Relaxed structures from a DFT study of interstitial F at the 30° Shockley partial in Ge (Fd-3m)

They can include metastable forms and reference structures, such as a clean host or a free molecule. Learned potentials proposed many of the starting structures, and made any amorphous part.

The defect in the perfect supercell (FGe576, charge -1), relaxed in r2SCAN:
577
Lattice="20.8635 -19.6703 0 20.8635 19.6703 0 0 0 16.0607" pbc="T T T"
Ge 20.865 -17.208 0
Ge 23.182 -16.391 0.002
Ge 16.232 -13.912 0.001
Ge 23.182 -13.932 0
Ge 18.551 -13.101 0.001
Ge 25.5 -13.116 0.002
Ge 25.5 -10.656 0
Ge 11.59 -10.644 0
Ge 18.549 -10.646 -0.001
Ge 13.909 -9.828 0.001
Ge 20.867 -9.831 0
Ge 27.819 -9.838 0.002
Ge 13.91 -7.373 -0.001
Ge 9.27 -6.555 0.001
Ge 16.228 -6.556 0
Ge 23.184 -6.555 -0.001
Ge 30.147 -6.554 0.013
Ge 9.271 -4.099 0
Ge 16.229 -4.1 -0.001
Ge 23.183 -4.098 -0.002
Ge 4.631 -3.28 0.001
Ge 11.589 -3.283 0.001
Ge 18.547 -3.283 0
Ge 25.499 -3.274 0
Ge 4.632 -0.824 0
Ge 11.59 -0.827 0
Ge 18.549 -0.827 -0.001
Ge 25.5 -0.816 -0.001
Ge 39.41 -0.815 0.002
Ge 32.43 -0.687 0.044
Ge 0.001 0.002 0.002
Ge 6.95 -0.008 0.001
Ge 13.909 -0.011 0.002
Ge 20.864 -0.002 0.001
Ge 27.814 0.012 0.003
Ge 34.779 0.052 0.013
Ge 6.949 2.447 0
Ge 13.911 2.444 0.001
Ge 20.865 2.455 0
Ge 27.817 2.469 0
Ge 34.776 2.502 0.005
Ge 9.268 3.258 0.003
Ge 16.23 3.257 0.002
Ge 23.181 3.279 0.001
Ge 30.13 3.3 0.004
Ge 37.099 3.305 0.004
Ge 9.264 5.712 0.003
Ge 16.235 5.711 0.004
Ge 23.182 5.736 0
Ge 30.134 5.755 0.001
Ge 11.584 6.516 0.006
Ge 18.547 6.545 0.003
Ge 25.498 6.56 0.001
Ge 32.453 6.57 0.001
Ge 11.584 8.967 0.011
Ge 18.549 9.003 0.003
Ge 25.499 9.017 0
Ge 20.863 9.831 0.002
Ge 27.814 9.841 0.001
Ge 20.862 12.289 0
Ge 27.815 12.297 0
Ge 23.178 13.113 0.001
Ge 23.177 15.57 -0.001
Ge 32.399 -3.124 0.081
Ge 13.938 9.68 0.051
Ge 13.96 12.108 0.087
Ge 19.707 -16.385 2.009
Ge 19.706 -13.928 2.007
Ge 26.657 -13.94 2.008
Ge 15.069 -13.099 2.011
Ge 22.024 -13.111 2.009
Ge 22.024 -10.654 2.007
Ge 28.974 -10.667 2.008
Ge 15.07 -10.644 2.008
Ge 10.429 -9.828 2.009
Ge 17.388 -9.829 2.009
Ge 24.341 -9.835 2.008
Ge 10.43 -7.372 2.007
Ge 17.389 -7.374 2.007
Ge 24.344 -7.377 2.004
Ge 31.292 -7.397 2.013
Ge 12.749 -6.556 2.009
Ge 19.707 -6.557 2.007
Ge 26.662 -6.555 2.007
Ge 33.601 -6.572 1.989
Ge 5.791 -4.098 2.007
Ge 12.75 -4.1 2.007
Ge 19.708 -4.101 2.006
Ge 26.66 -4.096 2.004
Ge 33.627 -4.096 1.987
Ge 8.11 -3.281 2.008
Ge 15.068 -3.283 2.009
Ge 22.024 -3.278 2.008
Ge 28.979 -3.273 2.007
Ge 35.933 -3.26 2.011
Ge 1.159 -0.819 2.008
Ge 8.111 -0.825 2.008
Ge 15.07 -0.827 2.008
Ge 22.024 -0.821 2.007
Ge 28.975 -0.809 2.008
Ge 35.934 -0.801 2.009
Ge 3.476 -0.001 2.009
Ge 10.429 -0.01 2.01
Ge 17.388 -0.011 2.009
Ge 24.34 0.003 2.009
Ge 38.253 0.012 2.009
Ge 10.43 2.445 2.01
Ge 17.391 2.445 2.01
Ge 3.476 2.457 2.008
Ge 24.341 2.46 2.008
Ge 31.285 2.515 2.027
Ge 38.253 2.47 2.007
Ge 5.793 3.273 2.009
Ge 12.749 3.257 2.012
Ge 19.705 3.272 2.01
Ge 26.656 3.285 2.01
Ge 33.611 3.306 2.016
Ge 12.751 5.711 2.015
Ge 19.707 5.729 2.01
Ge 26.658 5.743 2.008
Ge 33.614 5.76 2.01
Ge 8.111 6.545 2.009
Ge 15.081 6.495 2.03
Ge 22.022 6.555 2.009
Ge 28.973 6.569 2.011
Ge 22.023 9.013 2.009
Ge 28.975 9.024 2.008
Ge 10.429 9.814 2.012
Ge 17.389 9.827 2.011
Ge 24.338 9.836 2.009
Ge 17.379 12.292 2.002
Ge 24.338 12.293 2.008
Ge 19.698 13.112 2.006
Ge 26.654 13.116 2.009
Ge 19.698 15.572 2.004
Ge 22.017 16.393 2.006
Ge 31.269 0.071 2.053
Ge 15.098 8.936 2.058
Ge 20.864 -17.209 4.015
Ge 23.181 -16.391 4.016
Ge 16.228 -13.925 4.015
Ge 23.182 -13.934 4.015
Ge 18.546 -13.109 4.016
Ge 25.499 -13.116 4.016
Ge 18.547 -10.652 4.014
Ge 25.5 -10.659 4.014
Ge 11.59 -10.643 4.016
Ge 13.909 -9.828 4.017
Ge 20.865 -9.834 4.015
Ge 27.817 -9.84 4.016
Ge 13.91 -7.373 4.015
Ge 20.867 -7.378 4.013
Ge 27.817 -7.382 4.013
Ge 9.269 -6.554 4.016
Ge 16.228 -6.557 4.016
Ge 23.184 -6.557 4.014
Ge 30.133 -6.56 4.016
Ge 9.27 -4.099 4.015
Ge 16.229 -4.101 4.015
Ge 23.185 -4.099 4.013
Ge 30.138 -4.101 4.01
Ge 37.092 -4.096 4.013
Ge 4.631 -3.278 4.015
Ge 11.589 -3.282 4.016
Ge 18.548 -3.284 4.015
Ge 25.501 -3.276 4.015
Ge 32.454 -3.28 4.003
Ge 4.634 -0.821 4.015
Ge 11.59 -0.827 4.016
Ge 18.55 -0.829 4.014
Ge 25.499 -0.818 4.015
Ge 32.457 -0.814 4.015
Ge 39.409 -0.815 4.015
Ge 0 0.004 4.016
Ge 6.952 -0.003 4.016
Ge 13.909 -0.012 4.018
Ge 20.865 -0.003 4.016
Ge 27.814 0.006 4.018
Ge 34.771 0.014 4.017
Ge 13.912 2.443 4.019
Ge 6.953 2.454 4.015
Ge 20.866 2.455 4.016
Ge 27.817 2.466 4.016
Ge 34.773 2.472 4.015
Ge 9.271 3.27 4.017
Ge 16.233 3.25 4.025
Ge 23.181 3.279 4.016
Ge 30.124 3.311 4.033
Ge 37.091 3.288 4.016
Ge 9.272 5.727 4.015
Ge 16.24 5.701 4.034
Ge 23.182 5.737 4.016
Ge 30.131 5.762 4.024
Ge 11.591 6.542 4.018
Ge 18.547 6.55 4.019
Ge 25.497 6.561 4.017
Ge 32.451 6.572 4.019
Ge 11.593 9 4.018
Ge 18.549 9.01 4.018
Ge 25.498 9.018 4.016
Ge 13.907 9.825 4.019
Ge 20.864 9.834 4.018
Ge 27.814 9.843 4.016
Ge 13.909 12.291 4.004
Ge 20.859 12.292 4.014
Ge 27.814 12.298 4.015
Ge 16.224 13.115 4.013
Ge 23.176 13.115 4.015
Ge 23.177 15.572 4.013
Ge 18.544 16.397 4.014
Ge 19.705 -16.388 6.023
Ge 19.705 -13.93 6.022
Ge 26.658 -13.938 6.022
Ge 15.068 -13.106 6.023
Ge 22.023 -13.113 6.023
Ge 22.024 -10.656 6.021
Ge 28.977 -10.663 6.021
Ge 15.069 -10.649 6.022
Ge 10.428 -9.826 6.024
Ge 17.387 -9.833 6.023
Ge 24.341 -9.837 6.022
Ge 10.43 -7.371 6.023
Ge 17.389 -7.376 6.021
Ge 24.341 -7.379 6.02
Ge 31.296 -7.385 6.018
Ge 12.749 -6.555 6.024
Ge 19.707 -6.559 6.022
Ge 26.658 -6.558 6.021
Ge 33.61 -6.56 6.016
Ge 5.791 -4.097 6.022
Ge 12.75 -4.1 6.023
Ge 19.708 -4.103 6.021
Ge 26.661 -4.1 6.019
Ge 33.616 -4.099 6.013
Ge 8.109 -3.279 6.023
Ge 15.068 -3.284 6.024
Ge 22.025 -3.28 6.022
Ge 28.977 -3.276 6.02
Ge 35.929 -3.271 6.019
Ge 1.158 -0.818 6.022
Ge 8.112 -0.823 6.023
Ge 15.07 -0.829 6.023
Ge 22.024 -0.822 6.023
Ge 28.978 -0.817 6.021
Ge 35.933 -0.812 6.02
Ge 3.476 0.001 6.024
Ge 10.43 -0.006 6.024
Ge 17.391 -0.017 6.025
Ge 24.339 0.001 6.024
Ge 31.294 0.005 6.024
Ge 38.25 0.007 6.023
Ge 17.395 2.435 6.026
Ge 3.477 2.458 6.022
Ge 10.432 2.451 6.023
Ge 24.34 2.459 6.023
Ge 31.296 2.467 6.022
Ge 38.251 2.465 6.022
Ge 5.794 3.275 6.024
Ge 12.75 3.266 6.025
Ge 19.706 3.273 6.025
Ge 26.655 3.283 6.024
Ge 33.611 3.291 6.023
Ge 12.752 5.723 6.024
Ge 19.708 5.733 6.024
Ge 26.657 5.742 6.023
Ge 33.613 5.748 6.022
Ge 8.113 6.55 6.023
Ge 15.068 6.545 6.025
Ge 22.023 6.556 6.025
Ge 28.969 6.577 6.028
Ge 15.07 9.007 6.024
Ge 22.024 9.014 6.024
Ge 28.973 9.03 6.025
Ge 10.43 9.826 6.023
Ge 17.385 9.832 6.024
Ge 24.339 9.838 6.024
Ge 17.385 12.291 6.021
Ge 24.336 12.295 6.022
Ge 19.701 13.115 6.023
Ge 26.653 13.117 6.024
Ge 19.704 15.573 6.02
Ge 22.02 16.395 6.023
Ge 20.864 -17.209 8.029
Ge 23.182 -16.391 8.031
Ge 16.228 -13.926 8.029
Ge 23.182 -13.934 8.029
Ge 18.546 -13.109 8.03
Ge 25.499 -13.116 8.03
Ge 18.547 -10.652 8.029
Ge 25.499 -10.659 8.029
Ge 11.59 -10.645 8.029
Ge 13.908 -9.829 8.03
Ge 20.865 -9.835 8.03
Ge 27.817 -9.84 8.029
Ge 13.91 -7.374 8.029
Ge 20.866 -7.378 8.029
Ge 27.816 -7.382 8.026
Ge 9.269 -6.553 8.031
Ge 16.228 -6.557 8.03
Ge 23.183 -6.557 8.029
Ge 30.131 -6.56 8.023
Ge 9.27 -4.098 8.03
Ge 16.229 -4.102 8.03
Ge 23.184 -4.1 8.029
Ge 30.137 -4.101 8.026
Ge 37.094 -4.095 8.021
Ge 4.632 -3.277 8.032
Ge 11.588 -3.282 8.031
Ge 18.548 -3.286 8.031
Ge 25.501 -3.277 8.028
Ge 32.451 -3.277 8.024
Ge 4.635 -0.821 8.029
Ge 11.591 -0.826 8.03
Ge 18.55 -0.831 8.031
Ge 25.501 -0.819 8.029
Ge 32.457 -0.813 8.03
Ge 39.41 -0.814 8.028
Ge 0 0.004 8.03
Ge 6.952 -0.003 8.031
Ge 13.909 -0.01 8.031
Ge 20.864 -0.003 8.031
Ge 27.817 0.004 8.029
Ge 34.771 0.013 8.026
Ge 13.911 2.445 8.029
Ge 6.954 2.454 8.03
Ge 20.866 2.454 8.03
Ge 27.818 2.463 8.029
Ge 34.773 2.471 8.028
Ge 9.271 3.27 8.031
Ge 16.231 3.258 8.027
Ge 23.181 3.279 8.031
Ge 30.13 3.297 8.023
Ge 37.091 3.287 8.03
Ge 9.272 5.728 8.029
Ge 16.236 5.712 8.021
Ge 23.182 5.737 8.031
Ge 30.133 5.753 8.027
Ge 11.59 6.543 8.031
Ge 18.546 6.552 8.032
Ge 25.497 6.561 8.031
Ge 32.451 6.57 8.028
Ge 11.592 9.001 8.027
Ge 18.547 9.012 8.03
Ge 25.498 9.018 8.03
Ge 13.908 9.824 8.031
Ge 20.863 9.835 8.032
Ge 27.813 9.845 8.033
Ge 13.912 12.287 8.023
Ge 20.86 12.293 8.03
Ge 27.814 12.3 8.031
Ge 16.225 13.117 8.03
Ge 23.177 13.115 8.032
Ge 23.178 15.573 8.03
Ge 18.546 16.398 8.029
Ge 19.707 -16.385 10.037
Ge 19.706 -13.928 10.036
Ge 26.657 -13.939 10.036
Ge 15.069 -13.101 10.036
Ge 22.024 -13.112 10.037
Ge 22.024 -10.655 10.037
Ge 28.973 -10.667 10.035
Ge 15.069 -10.646 10.036
Ge 10.429 -9.828 10.038
Ge 17.388 -9.831 10.037
Ge 24.341 -9.836 10.037
Ge 10.43 -7.372 10.037
Ge 17.389 -7.375 10.037
Ge 24.342 -7.379 10.036
Ge 31.289 -7.396 10.024
Ge 12.749 -6.555 10.038
Ge 19.707 -6.558 10.038
Ge 26.659 -6.558 10.035
Ge 33.597 -6.566 10.029
Ge 5.791 -4.097 10.038
Ge 12.75 -4.1 10.037
Ge 19.708 -4.102 10.037
Ge 26.658 -4.099 10.036
Ge 33.632 -4.1 10.024
Ge 8.11 -3.28 10.039
Ge 15.068 -3.283 10.038
Ge 22.024 -3.279 10.037
Ge 28.976 -3.276 10.033
Ge 35.937 -3.259 10.026
Ge 1.16 -0.818 10.036
Ge 8.111 -0.824 10.037
Ge 15.07 -0.828 10.037
Ge 22.025 -0.822 10.037
Ge 28.977 -0.814 10.037
Ge 35.935 -0.8 10.032
Ge 3.477 0 10.038
Ge 10.43 -0.009 10.038
Ge 17.388 -0.011 10.038
Ge 24.34 0.002 10.037
Ge 31.282 0.042 10.016
Ge 38.254 0.012 10.037
Ge 10.431 2.447 10.036
Ge 17.391 2.445 10.036
Ge 3.477 2.457 10.036
Ge 24.341 2.46 10.037
Ge 31.29 2.493 10.03
Ge 38.252 2.47 10.036
Ge 5.794 3.274 10.038
Ge 12.749 3.26 10.037
Ge 19.705 3.273 10.038
Ge 26.657 3.285 10.037
Ge 33.611 3.302 10.031
Ge 12.751 5.715 10.033
Ge 19.707 5.73 10.037
Ge 26.658 5.742 10.037
Ge 33.613 5.756 10.034
Ge 8.111 6.546 10.037
Ge 15.075 6.514 10.028
Ge 22.022 6.556 10.039
Ge 28.973 6.568 10.037
Ge 15.089 8.962 10.008
Ge 22.023 9.013 10.037
Ge 28.975 9.024 10.037
Ge 10.428 9.816 10.035
Ge 17.387 9.832 10.04
Ge 24.338 9.837 10.039
Ge 17.381 12.296 10.039
Ge 24.338 12.294 10.037
Ge 19.701 13.115 10.04
Ge 26.654 13.117 10.04
Ge 19.701 15.574 10.036
Ge 22.019 16.394 10.039
Ge 20.865 -17.207 12.043
Ge 23.183 -16.391 12.045
Ge 16.231 -13.916 12.043
Ge 23.182 -13.933 12.044
Ge 18.55 -13.103 12.045
Ge 25.499 -13.117 12.045
Ge 25.499 -10.659 12.044
Ge 11.59 -10.645 12.044
Ge 18.549 -10.648 12.044
Ge 13.909 -9.829 12.045
Ge 20.867 -9.832 12.045
Ge 27.818 -9.844 12.045
Ge 13.909 -7.373 12.044
Ge 20.867 -7.376 12.044
Ge 27.816 -7.381 12.044
Ge 9.27 -6.555 12.046
Ge 16.228 -6.556 12.045
Ge 23.184 -6.555 12.045
Ge 30.137 -6.563 12.028
Ge 9.27 -4.099 12.045
Ge 16.229 -4.1 12.044
Ge 23.182 -4.098 12.043
Ge 37.078 -4.084 12.035
Ge 4.631 -3.279 12.047
Ge 11.589 -3.282 12.046
Ge 18.547 -3.283 12.045
Ge 25.498 -3.274 12.043
Ge 32.411 -3.204 11.966
Ge 4.633 -0.822 12.045
Ge 11.59 -0.827 12.045
Ge 18.548 -0.827 12.044
Ge 25.5 -0.816 12.044
Ge 39.412 -0.811 12.042
Ge 32.444 -0.743 12.026
Ge 0.003 0.004 12.044
Ge 6.951 -0.007 12.046
Ge 13.909 -0.011 12.046
Ge 20.864 -0.002 12.046
Ge 27.814 0.011 12.043
Ge 34.779 0.043 12.034
Ge 6.95 2.449 12.045
Ge 13.91 2.445 12.045
Ge 20.865 2.455 12.045
Ge 27.817 2.469 12.043
Ge 34.774 2.496 12.039
Ge 9.269 3.262 12.045
Ge 16.23 3.257 12.045
Ge 23.181 3.279 12.046
Ge 30.129 3.301 12.043
Ge 37.097 3.3 12.043
Ge 9.267 5.717 12.043
Ge 16.235 5.711 12.041
Ge 23.182 5.737 12.045
Ge 30.133 5.755 12.044
Ge 11.588 6.523 12.044
Ge 18.546 6.546 12.046
Ge 25.498 6.56 12.046
Ge 32.452 6.57 12.045
Ge 11.585 8.977 12.035
Ge 18.548 9.005 12.044
Ge 25.499 9.018 12.045
Ge 13.926 9.736 12.018
Ge 20.863 9.832 12.047
Ge 27.814 9.841 12.046
Ge 13.951 12.188 11.963
Ge 20.862 12.29 12.044
Ge 27.815 12.297 12.045
Ge 23.178 13.114 12.046
Ge 23.177 15.571 12.045
Ge 18.541 16.396 12.047
Ge 30.121 -4.098 12.052
Ge 16.23 13.116 12.062
Ge 31.208 -7.472 14.048
Ge 26.654 -4.095 14.05
Ge 36.024 -3.12 14.046
Ge 19.724 -16.364 14.053
Ge 26.645 -13.953 14.053
Ge 19.715 -13.912 14.053
Ge 15.07 -13.1 14.053
Ge 22.032 -13.103 14.053
Ge 28.945 -10.705 14.054
Ge 15.07 -10.645 14.052
Ge 22.028 -10.648 14.052
Ge 10.429 -9.828 14.054
Ge 17.388 -9.83 14.053
Ge 24.345 -9.832 14.053
Ge 10.43 -7.372 14.053
Ge 17.389 -7.374 14.052
Ge 24.344 -7.375 14.051
Ge 33.622 -7.197 14.062
Ge 12.749 -6.556 14.054
Ge 19.707 -6.556 14.053
Ge 26.661 -6.553 14.052
Ge 5.792 -4.099 14.053
Ge 12.75 -4.1 14.052
Ge 19.707 -4.1 14.052
Ge 33.617 -3.457 14.059
Ge 8.11 -3.281 14.054
Ge 15.068 -3.283 14.054
Ge 22.023 -3.278 14.053
Ge 28.965 -3.259 14.052
Ge 1.156 -0.821 14.053
Ge 8.111 -0.825 14.053
Ge 15.069 -0.827 14.053
Ge 22.024 -0.821 14.052
Ge 28.974 -0.801 14.052
Ge 35.981 -0.685 14.052
Ge 3.473 -0.005 14.054
Ge 10.429 -0.01 14.054
Ge 17.388 -0.011 14.054
Ge 24.34 0.003 14.053
Ge 31.283 0.041 14.055
Ge 38.3 0.068 14.054
Ge 10.43 2.445 14.053
Ge 17.391 2.444 14.053
Ge 3.471 2.451 14.053
Ge 24.341 2.461 14.053
Ge 31.291 2.494 14.051
Ge 38.272 2.511 14.053
Ge 5.788 3.263 14.054
Ge 12.749 3.258 14.055
Ge 19.705 3.272 14.054
Ge 26.657 3.285 14.054
Ge 33.613 3.302 14.053
Ge 12.75 5.713 14.054
Ge 19.707 5.73 14.053
Ge 26.658 5.743 14.053
Ge 33.614 5.757 14.052
Ge 8.099 6.517 14.054
Ge 15.074 6.515 14.052
Ge 22.022 6.555 14.054
Ge 28.973 6.569 14.054
Ge 15.084 8.966 14.053
Ge 22.023 9.012 14.053
Ge 28.975 9.024 14.053
Ge 10.401 9.745 14.054
Ge 17.389 9.817 14.055
Ge 24.339 9.836 14.054
Ge 17.394 12.275 14.054
Ge 24.338 12.293 14.053
Ge 19.706 13.112 14.054
Ge 26.655 13.115 14.054
Ge 19.699 15.57 14.052
Ge 22.017 16.392 14.054
F 33.815 -5.327 14.359
Ge 30.133 -4.084 16.045
Ge 16.215 13.102 16.044
Ge 20.867 -7.375 16.059
Ge 27.823 -7.374 16.056
Ge 37.068 -4.093 16.059
Ge 18.533 16.39 16.057
